Relaxed structures from a DFT study of these cases:
- MoCl5 adsorbed on a full inhibitor layer of butanethiol (bound by BuSH + OH* → C4H9S* + H2O; 5.7 per nm²) on wurtzite CoO(0001) with 5.7 bridging OH per nm² (a model of cobalt's native oxide)
- the reaction [C4H9S]* + MoCl5 → Cl* + [C4H9S]MoCl4 at a full inhibitor layer of butanethiol (bound by BuSH + OH* → C4H9S* + H2O; 5.7 per nm²) on wurtzite CoO(0001) with 5.7 bridging OH per nm² (a model of cobalt's native oxide)
- the reaction MoCl5 → MoCl4* + Cl* at a full inhibitor layer of butanethiol (bound by BuSH + OH* → C4H9S* + H2O; 5.7 per nm²) on wurtzite CoO(0001) with 5.7 bridging OH per nm² (a model of cobalt's native oxide)
- MoCl5 adsorbed on a full inhibitor layer of butanethiol (bound by BuSH + OH* → C4H9S* + H2O; 5.7 per nm²), less one molecule per cell, on wurtzite CoO(0001) with 5.7 bridging OH per nm² (a model of cobalt's native oxide)
- the reaction [C4H9S]* + MoCl5 → Cl* + [C4H9S]MoCl4 at a full inhibitor layer of butanethiol (bound by BuSH + OH* → C4H9S* + H2O; 5.7 per nm²), less one molecule per cell, on wurtzite CoO(0001) with 5.7 bridging OH per nm² (a model of cobalt's native oxide)

They can include metastable forms and reference structures, such as a clean host or a free molecule. Learned potentials proposed many of the starting structures, and made any amorphous part.

A slab (C32Cl5Co48H80MoO48S8, net moment 1 μB), relaxed in r2SCAN+rVV10 with the first 40 atoms held:
222
Lattice="12.7368 0 0 -6.3684 11.0304 0 0 0 32.5" pbc="T T F"
H 1.754 0.906 6.001
H 8.122 0.905 6.001
H 0.161 3.662 6
H 6.529 3.664 6.001
H -1.429 6.42 6.001
H 4.937 6.42 6.001
H -3.023 9.176 6.001
H 3.343 9.177 6.001
O 1.616 0.841 6.953
O 7.983 0.842 6.953
O 4.662 0.851 7.036
O 11.029 0.853 7.035
O 0.023 3.599 6.952
O 3.07 3.609 7.035
O 6.391 3.6 6.953
O 9.437 3.61 7.036
O -1.568 6.356 6.953
O 1.477 6.366 7.036
O 4.799 6.357 6.953
O 7.845 6.368 7.035
O -3.161 9.113 6.953
O -0.115 9.124 7.035
O 3.206 9.114 6.953
O 6.253 9.125 7.036
Co -0.131 1.685 7.573
Co 6.237 1.686 7.574
Co -1.722 4.443 7.574
Co 4.645 4.444 7.574
Co -3.314 7.199 7.574
Co 3.053 7.201 7.574
Co -4.906 9.958 7.574
Co 1.461 9.959 7.574
Co 3.227 1.888 7.74
Co 9.595 1.89 7.74
Co 1.635 4.645 7.739
Co 8.002 4.647 7.74
Co 0.044 7.403 7.741
Co 6.411 7.405 7.739
Co -1.549 10.16 7.74
Co 4.818 10.162 7.739
O -0.096 1.844 9.524
O 6.276 1.849 9.527
O -1.643 4.59 9.543
O 4.727 4.586 9.547
O -3.238 7.342 9.545
O 3.14 7.34 9.547
O -4.751 10.127 9.523
O 1.621 10.127 9.521
O 3.155 1.806 9.684
O 9.521 1.808 9.686
O 1.619 4.579 9.667
O 7.978 4.589 9.666
O -0.136 7.339 9.653
O 6.229 7.335 9.654
O -1.657 10.087 9.682
O 4.707 10.087 9.681
Co 1.491 0.93 10.198
Co 7.861 0.929 10.198
Co -0.043 3.683 10.178
Co 6.326 3.685 10.197
Co 1.513 6.459 10.202
Co 7.877 6.464 10.214
Co 0.008 9.214 10.186
Co 6.372 9.213 10.188
Co 9.552 3.65 10.344
Co -1.706 6.39 10.32
Co 4.665 6.384 10.33
Co -3.245 9.145 10.319
Co 3.124 9.143 10.321
Co 4.754 0.897 10.354
Co 11.117 0.895 10.357
Co 3.191 3.643 10.352
O 1.359 1.014 12.128
O 7.743 1.008 12.127
O 0.143 3.765 12.086
O 6.514 3.763 12.108
O 1.329 6.543 12.121
O 7.693 6.556 12.128
O 0.14 9.298 12.088
O 6.484 9.297 12.094
O 4.713 0.826 12.313
O 11.066 0.824 12.315
O 3.198 3.576 12.304
O 9.555 3.6 12.299
O -1.694 6.326 12.278
O 4.684 6.297 12.288
O 3.177 9.046 12.291
O -3.186 9.054 12.288
Co 1.669 4.736 12.792
Co 8.031 4.751 12.822
Co -0.207 7.489 12.844
Co 6.148 7.489 12.848
Co -4.71 10.214 12.809
Co 1.676 10.219 12.827
Co 3.034 1.707 12.918
Co 9.396 1.733 12.926
Co -0.174 1.963 12.872
Co 6.218 1.951 12.887
Co -1.52 4.466 12.936
Co -3.37 7.202 12.93
Co 3.005 7.19 12.916
Co -1.543 9.973 12.929
Co 4.856 4.435 12.983
Co 4.807 9.975 12.952
S 2.701 0.142 14.672
S 9.117 0.172 14.683
S 5.75 3.232 14.734
S -0.661 3.283 14.694
S 2.745 5.638 14.654
S 9.067 5.685 14.699
S -0.651 8.795 14.685
S 5.693 8.784 14.701
H 0.457 0.609 15.466
H 6.918 0.526 15.645
H 6.847 6.16 15.561
H 9.929 2.98 15.717
H 0.577 5.937 15.689
H -2.806 8.451 15.673
H 3.628 2.984 15.81
H 3.57 8.544 15.779
C 1.455 0.766 15.88
C 7.937 0.671 16.01
H 4.615 1.525 15.97
H 1.614 1.842 15.981
C 4.63 2.615 16.045
C 10.948 2.734 16.026
C 1.603 6.125 16.013
C 7.855 6.236 15.975
H 4.59 7.115 16.016
C 4.579 8.208 16.033
C -1.784 8.278 16.021
H 11.032 1.646 16.095
H 8.089 1.739 16.188
H -1.646 7.205 16.161
H 1.723 7.199 16.174
H 8.06 7.29 16.179
H 7.676 4.369 17.007
H 1.756 4.273 17.08
H 1.596 9.837 17.059
H -5.027 10.037 17.093
H -1.654 10.133 17.059
C 1.616 0.061 17.21
H -1.579 4.483 17.242
C 8.007 5.391 17.226
C -1.445 3.4 17.344
C 1.943 5.338 17.265
C -1.514 9.071 17.287
C 1.82 10.891 17.268
C 5.056 3.058 17.433
C 4.999 8.738 17.392
H 4.964 9.834 17.385
H 2.668 0.079 17.506
H 5.023 4.151 17.499
H 9.065 5.325 17.49
H 3.015 5.432 17.472
H 2.883 10.938 17.529
H 6.096 2.766 17.609
H -0.386 3.24 17.569
H 6.041 8.462 17.589
H -0.465 8.946 17.579
H -0.281 0.663 18.036
H -3.464 8.694 18.123
H 6.297 0.378 18.155
H 6.169 6.012 18.165
H -2.118 6.517 18.165
C 0.78 0.703 18.31
H 3.124 2.738 18.311
H 9.388 3.115 18.307
H 0.078 5.636 18.277
H 3.072 8.498 18.315
C 7.352 0.348 18.446
H 4.185 1.348 18.401
H 1.036 1.767 18.376
C 7.235 5.951 18.416
C -2.418 8.65 18.445
H 10.5 1.777 18.514
C 4.16 2.439 18.502
C 10.44 2.872 18.494
C 1.14 5.805 18.471
H 4.113 7.098 18.463
C 4.107 8.193 18.503
H 1.259 6.89 18.586
H 7.564 6.98 18.606
H 7.636 1.381 18.681
C -2.093 7.259 18.965
H -2.322 9.378 19.258
H -1.097 7.233 19.408
H 7.146 4.077 19.503
H 0.875 9.47 19.472
H -5.588 10 19.605
C 1.008 0.036 19.656
H 1.467 4.022 19.664
C 7.433 5.117 19.674
H -2.803 6.938 19.728
C 1.15 10.508 19.682
C -1.861 3.432 19.842
H -1.874 4.524 19.844
C 1.548 5.108 19.76
C 4.556 2.817 19.921
C 4.538 8.649 19.889
H 2.05 0.128 19.972
H 4.589 3.902 20.047
H 8.479 5.127 19.989
H 2.585 5.338 20.017
H 4.574 9.74 19.952
H 2.185 10.51 20.03
H -0.843 3.116 20.082
H 5.535 8.274 20.133
H 5.544 2.423 20.171
H 0.384 0.471 20.439
H 6.84 5.497 20.507
H 0.516 10.846 20.504
H 3.851 2.413 20.649
H 10.223 3.095 20.649
H 0.918 5.417 20.596
H 3.849 8.293 20.657
Cl -4.345 8.282 21.614
Cl -0.243 8.047 21.956
Cl -2.18 10.573 22.11
Mo -2.362 8.315 22.727
Cl -2.508 5.991 22.844
Cl -2.518 8.684 24.899

A slab (C32Cl5Co48H80MoO48S8, net moment 1 μB), relaxed in r2SCAN+rVV10 with the first 40 atoms held:
222
Lattice="12.7368 0 0 -6.3684 11.0304 0 0 0 32.5" pbc="T T F"
H 1.754 0.906 6.001
H 8.122 0.905 6.001
H 0.161 3.662 6
H 6.529 3.664 6.001
H -1.429 6.42 6.001
H 4.937 6.42 6.001
H -3.023 9.176 6.001
H 3.343 9.177 6.001
O 1.616 0.841 6.953
O 7.983 0.842 6.953
O 4.662 0.851 7.036
O 11.029 0.853 7.035
O 0.023 3.599 6.952
O 3.07 3.609 7.035
O 6.391 3.6 6.953
O 9.437 3.61 7.036
O -1.568 6.356 6.953
O 1.477 6.366 7.036
O 4.799 6.357 6.953
O 7.845 6.368 7.035
O -3.161 9.113 6.953
O -0.115 9.124 7.035
O 3.206 9.114 6.953
O 6.253 9.125 7.036
Co -0.131 1.685 7.573
Co 6.237 1.686 7.574
Co -1.722 4.443 7.574
Co 4.645 4.444 7.574
Co -3.314 7.199 7.574
Co 3.053 7.201 7.574
Co -4.906 9.958 7.574
Co 1.461 9.959 7.574
Co 3.227 1.888 7.74
Co 9.595 1.89 7.74
Co 1.635 4.645 7.739
Co 8.002 4.647 7.74
Co 0.044 7.403 7.741
Co 6.411 7.405 7.739
Co -1.549 10.16 7.74
Co 4.818 10.162 7.739
O -0.096 1.843 9.525
O 6.279 1.847 9.527
O -1.641 4.589 9.543
O 4.731 4.583 9.546
O -3.235 7.343 9.544
O 3.14 7.339 9.547
O -4.75 10.127 9.523
O 1.621 10.124 9.522
O 3.156 1.804 9.684
O 9.523 1.806 9.686
O 1.621 4.579 9.668
O 7.981 4.589 9.665
O -0.131 7.339 9.654
O 6.231 7.336 9.654
O -1.654 10.084 9.683
O 4.708 10.087 9.682
Co 1.492 0.929 10.2
Co 7.863 0.926 10.199
Co -0.04 3.682 10.178
Co 6.331 3.682 10.195
Co 1.515 6.459 10.208
Co 7.88 6.463 10.211
Co 0.01 9.212 10.195
Co 6.373 9.214 10.189
Co 9.554 3.648 10.344
Co -1.703 6.391 10.317
Co 4.668 6.383 10.325
Co -3.244 9.146 10.319
Co 3.125 9.142 10.322
Co 4.755 0.895 10.351
Co 11.118 0.894 10.358
Co 3.193 3.642 10.35
O 1.36 1.016 12.131
O 7.749 1.001 12.129
O 0.15 3.766 12.085
O 6.525 3.757 12.106
O 1.33 6.543 12.128
O 7.699 6.555 12.125
O 0.14 9.296 12.099
O 6.488 9.298 12.096
O 4.715 0.823 12.309
O 11.066 0.822 12.317
O 3.204 3.575 12.303
O 9.557 3.597 12.299
O -1.692 6.328 12.274
O 4.693 6.292 12.281
O 3.178 9.042 12.293
O -3.187 9.058 12.287
Co 1.676 4.736 12.796
Co 8.037 4.752 12.824
Co 6.153 7.486 12.845
Co -4.708 10.218 12.815
Co 1.68 10.215 12.837
Co 3.039 1.706 12.915
Co 9.398 1.731 12.931
Co 6.222 1.944 12.882
Co -0.175 1.965 12.87
Co -1.518 4.468 12.926
Co -3.367 7.206 12.926
Co 3.016 7.182 12.913
Co -0.208 7.487 12.852
Co -1.546 9.973 12.933
Co 4.807 9.972 12.948
Co 4.865 4.43 12.971
S 2.706 0.153 14.678
S 9.115 0.178 14.698
S 5.752 3.225 14.725
S -0.664 3.293 14.686
S 2.75 5.637 14.66
S 9.07 5.697 14.699
S -0.665 8.793 14.693
S 5.693 8.779 14.694
H 0.452 0.571 15.47
H 6.906 0.505 15.65
H 0.555 5.925 15.638
H 6.841 6.114 15.569
H 9.93 2.981 15.72
H -2.808 8.415 15.701
H 3.621 2.914 15.773
H 3.583 8.508 15.796
C 1.447 0.791 15.865
H 1.56 1.876 15.911
C 7.921 0.679 16.015
C 10.954 2.765 16.034
C 1.567 6.187 15.958
C 7.849 6.253 15.966
H 1.632 7.275 16.03
H 4.695 1.539 16.06
H 11.06 1.682 16.137
C 4.638 2.629 16.051
H 4.649 7.12 16.07
H 8.009 7.322 16.126
C 4.604 8.212 16.051
C -1.781 8.293 16.054
H 8.049 1.753 16.172
H -1.604 7.232 16.241
H -1.696 10.199 16.997
H 7.78 4.418 17.064
H 1.613 9.866 17.1
C 1.645 0.162 17.227
H 1.785 4.442 17.183
H -1.622 4.555 17.197
C 8.054 5.464 17.245
H -4.928 10.119 17.16
C -1.447 3.481 17.328
H 4.936 4.309 17.349
C 1.914 5.527 17.278
C -1.533 9.154 17.281
H 4.947 9.899 17.329
C 1.817 10.928 17.288
C 5.007 3.217 17.401
C 5.025 8.807 17.382
H 2.692 0.263 17.527
H -0.379 3.367 17.541
H 9.117 5.466 17.503
H 2.972 5.696 17.504
H 2.879 10.999 17.547
H 6.051 2.982 17.634
H 6.08 8.58 17.57
H -0.484 9.066 17.582
H -0.295 0.662 18.013
H -3.477 8.77 18.127
H 6.288 0.402 18.18
H 3.058 2.892 18.243
H 0.005 5.815 18.203
H 6.192 6.023 18.174
C 0.757 0.799 18.288
H 0.932 1.881 18.295
H 9.415 3.172 18.34
C 7.26 6.018 18.422
C 1.049 6.06 18.411
H -2.108 6.634 18.352
H 1.106 7.156 18.418
H 3.124 8.524 18.352
C 7.346 0.39 18.463
H 10.562 1.862 18.543
C 4.102 2.694 18.512
C 10.476 2.955 18.506
C 4.177 8.281 18.536
C -2.433 8.779 18.459
H 4.198 1.603 18.578
H 7.543 7.064 18.588
H 4.237 7.187 18.555
H 7.616 1.431 18.681
C -2.078 7.442 19.087
H -2.364 9.564 19.221
H 7.27 4.164 19.545
H -1.076 7.47 19.516
H 0.882 9.528 19.526
C 1.023 0.236 19.674
C 7.499 5.221 19.697
H -5.456 10.18 19.69
C 1.173 10.567 19.709
C -1.804 3.545 19.834
H 1.437 4.427 19.785
H 4.42 4.405 19.804
H -1.842 4.637 19.817
C 1.447 5.52 19.775
C 4.414 3.313 19.866
H -2.766 7.19 19.893
C 4.612 8.834 19.885
H 4.606 9.927 19.884
H 2.04 0.468 19.997
H 8.543 5.293 20.009
H 2.456 5.842 20.044
H 2.219 10.566 20.022
H -0.773 3.256 20.05
H 5.627 8.515 20.132
H 5.395 2.996 20.225
H 0.342 0.647 20.422
H 6.88 5.581 20.52
H 0.571 10.926 20.544
H 3.679 3.023 20.618
H 0.767 5.867 20.556
H 10.31 3.202 20.662
H 3.953 8.498 20.687
Cl 4.326 0.32 21.741
Cl -4.412 8.226 21.836
Cl -1.214 8.308 22.354
Mo -3.039 9.678 22.896
Cl 1.502 0.046 23.258
Cl -2.653 9.461 25.075

A slab (C32Co48H80O48S8), relaxed in r2SCAN+rVV10 with the first 40 atoms held:
216
Lattice="12.7368 0 0 -6.3684 11.0304 0 0 0 27.5" pbc="T T F"
H 1.754 0.906 6
H 8.122 0.905 6.001
H 0.161 3.662 6
H 6.529 3.664 6.001
H -1.429 6.42 6.001
H 4.937 6.42 6
H -3.023 9.176 6.001
H 3.343 9.177 6.001
O 1.616 0.841 6.953
O 7.983 0.842 6.953
O 4.662 0.851 7.036
O 11.029 0.853 7.035
O 0.023 3.599 6.952
O 3.07 3.609 7.035
O 6.391 3.6 6.953
O 9.437 3.61 7.036
O -1.568 6.356 6.953
O 1.477 6.366 7.035
O 4.799 6.357 6.953
O 7.845 6.368 7.035
O -3.161 9.113 6.953
O -0.115 9.124 7.035
O 3.206 9.114 6.953
O 6.253 9.125 7.036
Co -0.131 1.685 7.573
Co 6.237 1.686 7.574
Co -1.722 4.443 7.574
Co 4.645 4.444 7.574
Co -3.314 7.199 7.574
Co 3.053 7.201 7.574
Co -4.906 9.958 7.574
Co 1.461 9.959 7.574
Co 3.227 1.888 7.74
Co 9.595 1.89 7.74
Co 1.635 4.645 7.739
Co 8.002 4.647 7.74
Co 0.044 7.403 7.741
Co 6.411 7.405 7.739
Co -1.549 10.16 7.74
Co 4.818 10.162 7.739
O -0.091 1.839 9.527
O 6.279 1.842 9.53
O -1.639 4.584 9.545
O 4.735 4.583 9.546
O -3.23 7.346 9.546
O 3.142 7.342 9.547
O -4.743 10.126 9.523
O 1.62 10.122 9.525
O 3.16 1.797 9.689
O 9.523 1.802 9.688
O 1.625 4.577 9.669
O 7.988 4.581 9.67
O -0.132 7.334 9.658
O 6.237 7.334 9.657
O -1.648 10.084 9.687
O 4.713 10.086 9.684
Co 1.495 0.927 10.2
Co 7.862 0.924 10.2
Co -0.035 3.681 10.172
Co 6.334 3.681 10.186
Co 1.518 6.456 10.202
Co 7.886 6.459 10.207
Co 0.014 9.207 10.199
Co 6.381 9.211 10.179
Co 3.197 3.638 10.346
Co 9.558 3.643 10.348
Co -1.703 6.386 10.312
Co 4.669 6.382 10.317
Co -3.238 9.146 10.318
Co 3.127 9.143 10.317
Co 4.757 0.892 10.359
Co 11.12 0.895 10.354
O 1.372 1.004 12.134
O 7.749 0.992 12.136
O 0.157 3.754 12.087
O 6.532 3.752 12.102
O 1.341 6.537 12.126
O 7.712 6.547 12.13
O 0.137 9.28 12.113
O 6.5 9.293 12.091
O 4.72 0.819 12.326
O 11.074 0.827 12.319
O 3.217 3.574 12.307
O 9.568 3.586 12.31
O -1.689 6.312 12.276
O 4.693 6.303 12.282
O 3.187 9.05 12.291
O -3.178 9.058 12.292
Co 1.683 4.726 12.795
Co 8.048 4.744 12.819
Co -0.205 7.469 12.849
Co 6.164 7.488 12.839
Co -4.699 10.211 12.82
Co 1.678 10.205 12.837
Co 3.043 1.707 12.917
Co 9.403 1.72 12.924
Co 6.229 1.948 12.882
Co -0.157 1.958 12.872
Co -1.501 4.454 12.922
Co -3.354 7.203 12.921
Co 3.019 7.189 12.904
Co -1.538 9.967 12.941
Co 4.824 9.975 12.927
Co 4.879 4.442 12.952
S 2.697 0.151 14.695
S 9.104 0.162 14.703
S -0.639 3.288 14.705
S 5.767 3.255 14.73
S 2.744 5.641 14.662
S 9.081 5.691 14.702
S -0.667 8.76 14.711
S 5.705 8.792 14.698
H 0.448 0.583 15.501
H 6.889 0.529 15.624
H 0.546 5.983 15.621
H 6.846 6.103 15.554
H 9.933 2.986 15.695
H -2.808 8.425 15.746
H 3.562 8.528 15.735
H 3.617 2.998 15.755
C 1.448 0.765 15.902
C 7.903 0.692 15.995
H 4.632 1.571 16.002
H 1.584 1.845 15.994
C 4.622 2.663 16.026
C 10.948 2.737 16.014
C 1.565 6.175 15.966
C 7.852 6.255 15.95
H 4.606 7.128 16.027
C 4.574 8.221 16.014
H 11.024 1.649 16.085
H 8.04 1.766 16.147
H 1.681 7.253 16.102
H 7.998 7.328 16.099
C -1.78 8.267 16.08
H -1.636 7.198 16.257
H -1.592 10.165 17.008
H 1.668 4.357 17.091
H 7.788 4.435 17.07
H 1.558 9.889 17.095
H -4.97 10.04 17.121
C 1.64 0.073 17.235
H -1.601 4.483 17.239
C 8.054 5.484 17.241
C -1.464 3.4 17.339
C 1.861 5.425 17.251
C -1.483 9.117 17.305
H 4.89 9.893 17.318
C 1.775 10.948 17.278
C 5.007 3.182 17.399
H 4.951 4.277 17.405
C 4.959 8.8 17.362
H 2.697 0.123 17.514
H 2.928 5.515 17.485
H 9.117 5.496 17.505
H 2.836 11.006 17.546
H 6.05 2.923 17.61
H -0.406 3.243 17.576
H 6.007 8.563 17.576
H -0.435 8.98 17.595
H 6.244 0.444 18.147
H -0.263 0.587 18.108
H 6.182 6.051 18.145
H -0.027 5.782 18.203
H -3.431 8.802 18.163
H 3.068 2.889 18.275
H 9.36 3.112 18.279
H 3.035 8.541 18.284
C 7.299 0.433 18.439
C 0.801 0.682 18.352
H 4.139 1.513 18.437
H 1.006 1.758 18.407
C 1.033 5.936 18.42
C 7.246 6.045 18.405
H 10.469 1.773 18.494
C 4.105 2.608 18.487
C 10.409 2.868 18.477
H 1.171 7.02 18.512
H 4.109 7.172 18.482
C 4.076 8.268 18.485
C -2.39 8.825 18.501
H 7.572 1.476 18.642
H -2.127 6.668 18.578
H 7.528 7.093 18.565
C -2.065 7.535 19.24
H -2.322 9.664 19.202
H 7.215 4.201 19.541
H 0.836 9.591 19.532
C 1.093 0.042 19.702
H 1.303 4.174 19.656
C 1.399 5.261 19.734
C 7.469 5.254 19.686
H -1.054 7.562 19.653
H -5.43 9.992 19.664
C 1.109 10.636 19.705
C -1.908 3.42 19.832
H -1.913 4.513 19.831
C 4.492 3.063 19.886
C 4.494 8.783 19.854
H 4.517 9.876 19.872
H 2.132 0.216 19.994
H 4.522 4.154 19.95
H 8.516 5.301 19.992
H 2.434 5.479 20.008
H 2.15 10.652 20.038
H -0.894 3.099 20.083
H -2.761 7.369 20.065
H 5.496 8.431 20.113
H 5.483 2.691 20.157
H 0.45 0.443 20.489
H 6.859 5.632 20.51
H 0.49 11.011 20.522
H 3.783 2.704 20.635
H 10.162 3.084 20.629
H 0.757 5.592 20.553
H 3.809 8.449 20.637

A slab (C32Cl5Co48H80MoO48S8, net moment 1 μB), relaxed in r2SCAN+rVV10 with the first 40 atoms held:
222
Lattice="12.7368 0 0 -6.3684 11.0304 0 0 0 32.5" pbc="T T F"
H 1.754 0.906 6.001
H 8.122 0.905 6.001
H 0.161 3.662 6
H 6.529 3.664 6.001
H -1.429 6.42 6.001
H 4.937 6.42 6.001
H -3.023 9.176 6.001
H 3.343 9.177 6.001
O 1.616 0.841 6.953
O 7.983 0.842 6.953
O 4.662 0.851 7.036
O 11.029 0.853 7.035
O 0.023 3.599 6.952
O 3.07 3.609 7.035
O 6.391 3.6 6.953
O 9.437 3.61 7.036
O -1.568 6.356 6.953
O 1.477 6.366 7.036
O 4.799 6.357 6.953
O 7.845 6.368 7.035
O -3.161 9.113 6.953
O -0.115 9.124 7.035
O 3.206 9.114 6.953
O 6.253 9.125 7.036
Co -0.131 1.685 7.573
Co 6.237 1.686 7.574
Co -1.722 4.443 7.574
Co 4.645 4.444 7.574
Co -3.314 7.199 7.574
Co 3.053 7.201 7.574
Co -4.906 9.958 7.574
Co 1.461 9.959 7.574
Co 3.227 1.888 7.74
Co 9.595 1.89 7.74
Co 1.635 4.645 7.739
Co 8.002 4.647 7.74
Co 0.044 7.403 7.741
Co 6.411 7.405 7.739
Co -1.549 10.16 7.74
Co 4.818 10.162 7.739
O -0.088 1.843 9.536
O 6.281 1.796 9.548
O -1.637 4.617 9.528
O 3.183 7.338 9.533
O -4.786 10.138 9.521
O 1.637 10.151 9.505
O 4.677 4.588 9.554
O -3.282 7.308 9.554
O -0.144 7.377 9.64
O 3.154 1.832 9.698
O 9.571 1.846 9.692
O 7.918 4.55 9.683
O 1.624 4.586 9.67
O 6.257 7.275 9.687
O -1.663 10.113 9.672
O 4.763 10.136 9.673
Co 6.263 3.654 10.071
Co 1.518 6.485 10.116
Co 1.5 0.939 10.212
Co 7.928 0.948 10.178
Co -0.047 3.689 10.152
Co -3.26 9.143 10.233
Co 3.178 9.171 10.225
Co 6.365 9.17 10.207
Co 0.011 9.25 10.162
Co 9.551 3.694 10.346
Co -1.701 6.412 10.301
Co 7.88 6.399 10.336
Co 4.714 0.9 10.391
Co 11.135 0.913 10.432
Co 3.169 3.653 10.438
Co 4.671 6.361 10.398
O 1.324 6.618 12.027
O 7.965 0.97 12.114
O 0.156 3.777 12.065
O 6.422 9.163 12.113
O 0.147 9.38 12.06
O 1.391 0.975 12.157
O -1.596 6.396 12.244
O -3.173 9.129 12.178
O 3.296 9.097 12.158
O 9.681 3.727 12.262
O 7.789 6.433 12.291
O 4.58 0.788 12.356
O 11.097 0.843 12.389
O 3.065 3.568 12.38
Cl 6.22 3.695 12.388
O 4.585 6.284 12.369
Co 1.607 4.846 12.734
Co -4.798 10.151 12.749
Co 1.785 10.171 12.748
Co 6.293 1.434 12.843
Co 2.976 7.345 12.784
Co -0.164 7.579 12.841
Co -0.122 1.949 12.872
Co -3.27 7.35 12.861
Co 6.155 7.328 12.894
Co -1.419 4.532 12.964
Co -1.565 9.956 12.953
Co 9.514 1.885 13.076
Co 2.924 1.698 13.159
Co 4.861 9.921 13.165
Co 8.514 4.963 13.337
Co 4.216 4.606 13.65
S 3.071 10.905 14.546
S 2.529 6.045 14.617
S -0.456 3.247 14.698
S -0.454 8.986 14.688
S -3.827 10.729 14.684
O 6.303 1.33 14.752
Cl 8.425 3.167 14.807
S -2.936 6.228 14.768
S 5.869 8.567 14.778
S 3.771 2.747 15.247
Cl 5.881 4.885 15.602
H 0.618 6.967 15.686
H -5.985 10.969 15.715
C 1.386 0.275 15.993
H 1.395 1.366 16.004
Mo 6.051 2.476 16.021
C 1.34 6.225 16.022
H 7.756 6.292 16.047
H 7.67 0.02 16.127
H 10.374 2.774 16.078
H 0.822 5.269 16.089
H 4.61 6.998 16.083
C -1.293 2.63 16.202
H 1.808 3.532 16.187
C 8.778 6.604 16.239
H -1.563 7.526 16.202
C 4.878 8.043 16.216
C -1.345 8.592 16.233
H 3.959 8.627 16.195
H -2.286 9.143 16.171
H 2.089 9.498 16.188
C 2.28 10.573 16.164
H 11.638 1.558 16.256
H -3.952 7.693 16.332
H 3.169 4.6 16.525
C 2.827 3.572 16.577
H 9.552 1.088 17.337
H -0.967 4.423 17.333
H 9.312 4.844 17.338
C 1.986 6.622 17.342
H -4.627 9.651 17.312
C -4.557 10.744 17.337
C 9.423 0.006 17.381
C -0.796 3.347 17.441
H 2.989 6.203 17.428
H 2.131 7.705 17.371
H 6.608 7.745 17.443
H -0.197 9.958 17.42
H 4.057 10.591 17.391
H 0.284 3.209 17.525
C -3.411 5.926 17.482
C 5.649 8.263 17.505
C -0.591 8.951 17.499
H -3.499 10.976 17.483
Cl 5.181 1.008 17.555
H -2.365 6.214 17.637
H 0.273 8.303 17.623
H 5.881 9.326 17.597
Cl 7.495 3.035 17.834
C 2.922 3.071 18.009
H 3.037 1.992 18.052
H 4.975 3.703 18.327
H 0.95 1.343 18.446
H 0.121 6.494 18.429
C 1.018 0.256 18.522
H 1.962 3.284 18.489
H 1.112 5.072 18.534
C 1.158 6.162 18.541
H -2.434 9.381 18.511
H 6.353 10.928 18.489
H 7.683 0.117 18.626
H 7.472 5.962 18.556
H 11.352 1.752 18.749
C -1.462 2.841 18.714
H 10.204 3.067 18.673
C 8.505 6.294 18.712
H 4.738 6.714 18.672
C 4.893 7.796 18.742
H 3.898 8.25 18.749
C -1.499 8.853 18.724
H 2.113 9.591 18.665
C 2.298 10.671 18.656
C 4.004 3.762 18.827
H -4.263 7.387 18.803
H 3.768 4.828 18.881
H -1.781 7.808 18.89
C 9.379 0.051 19.936
H 2.663 0.309 19.928
H 9.051 4.601 19.948
C 1.708 6.636 19.88
H 1.802 7.723 19.911
H -4.609 9.826 19.947
H -0.655 10.481 19.884
C -4.708 10.91 19.85
H 9.431 1.137 20.022
C -0.848 3.429 19.977
H -0.887 4.52 19.965
C 9.04 5.691 20.001
C -0.886 9.42 19.998
H 4.032 10.692 19.968
H 0.201 3.136 20.078
H 2.699 6.22 20.075
H 6.576 7.635 20.107
C 5.6 8.12 20.051
H 4.442 2.143 20.19
C 4.131 3.19 20.228
H -2.676 6.028 20.201
H 5.759 9.195 20.157
H 0.042 8.907 20.258
H 1.074 0.239 20.699
H 1.054 6.334 20.7
H 3.176 3.238 20.76
H 4.873 3.736 20.814
H -1.571 9.314 20.841
H 2.483 10.704 20.815
H -1.374 3.088 20.871
H 8.426 5.976 20.858
H 5.011 7.786 20.908
